Relaxed crystal structures

CsLaTa2O7 (P4/mmm), relaxed in r2SCANh:
{"group": "P4/mmm", "cell": {"a": 3.888, "c": 11.4}, "sites": [["Cs", "1a", 0, 0, 0], ["La", "1b", 0, 0, 0.5], ["Ta", "2h", 0.5, 0.5, 0.3015], ["O", "1d", 0.5, 0.5, 0.5], ["O", "2h", 0.5, 0.5, 0.1457], ["O", "4i", 0, 0.5, 0.3384]]}

Ba2LaTaO6 (C2/m), relaxed in r2SCANh:
{"group": "I2/m", "cell": {"a": 6.157, "b": 6.084, "c": 8.6, "beta": 89.32}, "sites": [["Ba", "4i", 0.4933, 0, 0.2478], ["La", "2a", 0, 0, 0], ["Ta", "2c", 0, 0, 0.5], ["O", "4i", -0.0709, 0, 0.2739], ["O", "8j", 0.2753, 0.2691, 0.0391]]}

Ra2YTaO6 (Fm-3m), relaxed in r2SCANh:
{"group": "Fm-3m", "cell": {"a": 8.522}, "sites": [["Ra", "8c", 0.25, 0.25, 0.25], ["Y", "4a", 0, 0, 0], ["Ta", "4b", 0.5, 0.5, 0.5], ["O", "24e", 0.2653, 0, 0]]}

Ra2LaTaO6 (C2/m), relaxed in r2SCANh:
{"group": "I2/m", "cell": {"a": 6.199, "b": 6.167, "c": 8.718, "beta": 89.87}, "sites": [["Ra", "4i", 0.4986, 0, 0.2493], ["La", "2a", 0, 0, 0], ["Ta", "2c", 0, 0, 0.5], ["O", "4i", -0.0396, 0, 0.2726], ["O", "8j", 0.2734, 0.2712, 0.0206]]}

Ra2LaTaO6 (I4/m), relaxed in r2SCANh:
{"group": "I4/m", "cell": {"a": 6.162, "c": 8.775}, "sites": [["Ra", "4d", 0, 0.5, 0.25], ["La", "2a", 0, 0, 0], ["Ta", "2b", 0, 0, 0.5], ["O", "4e", 0, 0, 0.272], ["O", "8h", 0.2433, 0.3017, 0]]}

Ra2LaTaO6 (I4/m), relaxed in HSE06:
{"group": "I4/m", "cell": {"a": 6.158, "c": 8.771}, "sites": [["Ra", "4d", 0, 0.5, 0.25], ["La", "2a", 0, 0, 0], ["Ta", "2b", 0, 0, 0.5], ["O", "4e", 0, 0, 0.2718], ["O", "8h", 0.2421, 0.3027, 0]]}

TlBa2TaO6 (I4/m), relaxed in r2SCANh:
{"group": "I4/m", "cell": {"a": 5.922, "c": 8.45}, "sites": [["Ba", "4d", 0, 0.5, 0.25], ["Tl", "2a", 0, 0, 0], ["Ta", "2b", 0, 0, 0.5], ["O", "4e", 0, 0, 0.2654], ["O", "8h", 0.2359, 0.2943, 0]]}

Ba2TaSbO6 (R3), relaxed in r2SCANh:
{"group": "R3", "cell": {"a": 5.97, "c": 15.741}, "sites": [["Ba", "3a", 0, 0, 0.254], ["Ba", "3a", 0, 0, 0.7631], ["Sb", "3a", 0, 0, 0.0118], ["Ta", "3a", 0, 0, 0.4952], ["O", "9b", 0.2061, 0.342, 0.0746], ["O", "9b", -0.2351, -0.359, -0.1132]]}

Ra2LaTaO6 (R3), relaxed in r2SCANh:
{"group": "R3", "cell": {"a": 6.429, "c": 14.747}, "sites": [["Ra", "3a", 0, 0, 0.255], ["La", "3a", 0, 0, 0.717], ["Ra", "3a", 0, 0, -0.0009], ["Ta", "3a", 0, 0, 0.4978], ["O", "9b", 0.3398, 0.41, 0.0908], ["O", "9b", -0.2966, -0.4109, -0.0802]]}

Ra2LaTaO6 (P-3m1), relaxed in r2SCANh:
{"group": "P-3m1", "cell": {"a": 6.199, "c": 6.136}, "sites": [["Ra", "2d", "1/3", "2/3", 0.6145], ["La", "1a", 0, 0, 0], ["Ta", "1b", 0, 0, 0.5], ["O", "6i", 0.1474, -0.1474, 0.303]]}
